Relaxed crystal structures

Sr4Fe2Ti2O11 (Cmmm), relaxed in r2SCAN+U:
{"group": "Cmmm", "cell": {"a": 11.101, "b": 7.732, "c": 5.522}, "sites": [["Sr", "2c", 0.5, 0, 0.5], ["Sr", "2d", 0, 0, 0.5], ["Sr", "4g", 0.2569, 0, 0], ["Fe", "4i", 0, 0.2581, 0], ["Ti", "4f", 0.25, 0.25, 0.5], ["O", "2b", 0.5, 0, 0], ["O", "4h", 0.2762, 0, 0.5], ["O", "16r", 0.3748, 0.2793, 0.2478]]}

Sr4Fe4O11 (Cmmm), relaxed in r2SCAN+U:
{"group": "Cmmm", "cell": {"a": 7.814, "b": 7.745, "c": 7.754}, "sites": [["Sr", "8n", 0, 0.2544, 0.2623], ["Fe", "4g", 0.2639, 0, 0], ["Fe", "4h", 0.2447, 0, 0.5], ["O", "2b", 0.5, 0, 0], ["O", "4e", 0.25, 0.25, 0], ["O", "8o", 0.225, 0, 0.2367], ["O", "2d", 0, 0, 0.5], ["O", "2c", 0.5, 0, 0.5], ["O", "4f", 0.25, 0.25, 0.5]]}

Sr4Fe4O11 (I4/mmm), relaxed in r2SCAN:
{"group": "I4/mmm", "cell": {"a": 7.718, "c": 7.705}, "sites": [["Sr", "8h", 0.2552, 0.2552, 0], ["Fe", "4e", 0, 0, 0.2558], ["Fe", "4d", 0, 0.5, 0.25], ["O", "2b", 0, 0, 0.5], ["O", "4c", 0, 0.5, 0], ["O", "16n", 0, 0.2371, 0.2297]]}
